Relaxed structures: Pnma LaLuO3(100) on Pnma LaInO3(100)

1 cell of LaLuO3(100) on 1 of LaInO3(100), with [001] along [001]; the film is strained by −0.8% and −0.9% in the plane and +0.8% along its normal. The learned potential PET-MAD placed the film on the substrate, for up to three pairs of terminations. DFT then relaxed up to 6 Å on each side of the interface, with the rest of the substrate held and the rest of the film rigid, and the same atoms of each slab alone.

The interface (14 In, 28 La, 14 Lu and 84 O atoms), relaxed in r2SCAN+rVV10:
140
Lattice="5.7234 0 0 0 8.2268 0 0 0 53.76" pbc="T T F"
O 3.78 0.142 6.604
O 3.778 3.973 6.602
O 0.653 2.057 7.196
La 3.011 6.172 7.262
In 5.638 0.11 7.545
In 5.637 4.004 7.544
O 5.314 6.168 7.637
La 2.931 2.059 7.668
O 1.694 4.598 8.61
O 1.693 7.744 8.611
O 4.659 0.428 9.397
O 4.656 3.676 9.393
O 2.215 2.056 10.129
La 0.122 6.171 10.09
In 2.838 0.021 10.429
In 2.838 4.093 10.429
O 3.464 6.17 10.599
La 5.637 2.055 10.805
O 1.121 4.61 11.63
O 1.121 7.731 11.63
O 3.982 0.496 12.242
O 3.982 3.617 12.242
La 2.772 6.17 13.103
O 0.654 2.057 13.15
In 0 0 13.421
In 0 4.113 13.421
La 2.951 2.057 13.739
O 5.069 6.17 13.691
O 1.741 4.61 14.6
O 1.741 7.731 14.6
O 4.603 0.496 15.212
O 4.603 3.617 15.212
O 2.208 2.057 16.121
La 0.089 6.17 16.073
In 2.862 0 16.391
In 2.862 4.113 16.391
La 5.634 2.057 16.709
O 3.516 6.17 16.662
O 1.121 4.61 17.57
O 1.121 7.731 17.57
O 3.982 0.496 18.182
O 3.982 3.617 18.182
La 2.772 6.17 19.043
O 0.654 2.057 19.091
In 0 0 19.361
In 0 4.113 19.361
O 5.069 6.17 19.632
La 2.951 2.057 19.679
O 1.741 4.61 20.54
O 1.741 7.731 20.54
O 4.604 0.491 21.15
O 4.604 3.622 21.15
La 0.087 6.17 22.014
O 2.222 2.057 22.071
In 2.864 4.115 22.326
In 2.864 8.225 22.326
La 5.639 2.057 22.648
O 3.504 6.17 22.586
O 1.121 4.597 23.503
O 1.121 7.742 23.503
O 3.986 0.488 24.118
O 3.986 3.625 24.118
O 0.649 2.056 25.031
La 2.761 6.17 24.97
In 0.003 4.116 25.303
In 0.003 8.224 25.303
La 2.947 2.056 25.588
O 5.062 6.17 25.55
O 1.736 4.611 26.48
O 1.737 7.729 26.48
O 4.605 0.481 27.095
O 4.605 3.631 27.095
La 0.078 6.17 27.945
O 2.206 2.056 27.993
Lu 2.857 4.115 28.285
Lu 2.857 8.224 28.286
La 5.651 2.056 28.574
O 3.518 6.17 28.557
O 1.11 4.616 29.462
O 1.109 7.724 29.462
O 3.972 0.499 30.089
O 3.972 3.613 30.089
O 0.663 2.056 30.976
La 2.772 6.169 30.965
Lu 5.718 0.001 31.271
Lu 5.718 4.111 31.271
La 2.944 2.056 31.586
O 5.049 6.17 31.562
O 1.738 4.617 32.466
O 1.739 7.722 32.466
O 4.596 0.528 33.076
O 4.596 3.584 33.076
O 2.18 2.056 33.986
La 0.088 6.169 33.964
Lu 2.859 4.114 34.274
Lu 2.86 8.225 34.273
La 5.631 2.056 34.583
O 3.539 6.169 34.561
O 1.125 4.643 35.472
O 1.122 7.697 35.471
O 3.984 0.527 36.079
O 3.986 3.585 36.077
O 0.678 2.056 36.987
La 2.77 6.169 36.966
Lu 5.722 -0.001 37.274
Lu 5.722 4.113 37.276
La 2.951 2.056 37.585
O 5.042 6.169 37.563
O 1.733 4.642 38.474
O 1.735 7.698 38.472
O 4.596 0.528 39.079
O 4.596 3.584 39.079
O 2.18 2.056 39.989
La 0.088 6.169 39.967
Lu 2.859 4.114 40.277
Lu 2.86 8.225 40.276
La 5.631 2.056 40.586
O 3.539 6.169 40.564
O 1.125 4.643 41.475
O 1.122 7.697 41.474
O 3.984 0.527 42.082
O 3.986 3.585 42.08
La 2.779 6.17 42.932
O 0.669 2.057 43.042
Lu 5.704 4.118 43.307
Lu 5.704 8.221 43.306
La 2.99 2.055 43.639
O 5.042 6.17 43.613
O 1.806 4.583 44.408
O 1.807 7.757 44.407
O 4.526 0.54 45.078
O 4.528 3.573 45.079
O 2.342 2.056 46.102
La 5.705 6.17 46.108
Lu 2.723 4.208 46.239
Lu 2.721 8.132 46.239
La 0.068 2.058 46.514
O 3.484 6.17 46.615
O 0.79 4.244 47.145
O 0.789 8.094 47.143

The strained slab of Pnma LaLuO3(100) alone (14 La, 14 Lu and 42 O atoms), relaxed in r2SCAN+rVV10:
70
Lattice="5.7234 0 0 0 8.2268 0 0 0 33.6" pbc="T T F"
O 4.91 0.129 6.966
O 4.91 3.98 6.966
O 2.256 2.054 7.475
La 5.643 6.168 7.608
Lu 2.991 0.092 7.863
Lu 2.991 4.016 7.863
O 3.326 6.168 7.947
La 0.015 2.054 7.983
O 1.2 4.624 9.017
O 1.2 7.712 9.017
O 3.922 0.457 9.669
O 3.921 3.652 9.67
O 0.662 2.054 10.474
La 2.723 6.168 10.461
Lu 0.007 0.01 10.779
Lu 0.007 4.099 10.778
O 5.059 6.168 10.987
La 2.927 2.054 11.14
O 1.711 4.62 12.014
O 1.712 7.715 12.014
O 4.596 0.527 12.598
O 4.596 3.582 12.597
O 2.181 2.054 13.507
La 0.089 6.167 13.485
Lu 2.859 4.112 13.795
Lu 2.86 8.223 13.795
La 5.631 2.054 14.104
O 3.54 6.168 14.082
O 1.126 4.642 14.993
O 1.122 7.695 14.992
O 3.984 0.525 15.6
O 3.986 3.583 15.599
O 0.678 2.054 16.509
La 2.77 6.167 16.487
Lu 5.722 4.111 16.797
Lu 5.722 8.224 16.795
La 2.951 2.054 17.107
O 5.043 6.168 17.085
O 1.733 4.641 17.995
O 1.736 7.696 17.993
O 4.596 0.527 18.601
O 4.596 3.582 18.6
O 2.181 2.054 19.51
La 0.089 6.167 19.488
Lu 2.859 4.112 19.798
Lu 2.86 8.223 19.798
La 5.631 2.054 20.107
O 3.54 6.168 20.085
O 1.126 4.642 20.996
O 1.122 7.695 20.995
O 3.984 0.525 21.603
O 3.986 3.583 21.602
La 2.779 6.168 22.454
O 0.669 2.055 22.563
Lu 5.705 4.116 22.828
Lu 5.704 8.22 22.827
O 5.043 6.168 23.134
La 2.99 2.053 23.16
O 1.807 4.581 23.93
O 1.808 7.755 23.928
O 4.527 0.538 24.6
O 4.528 3.572 24.6
O 2.343 2.054 25.624
La 5.706 6.168 25.63
Lu 2.724 4.207 25.76
Lu 2.721 8.13 25.761
La 0.069 2.056 26.036
O 3.484 6.168 26.136
O 0.79 4.243 26.666
O 0.79 8.092 26.664
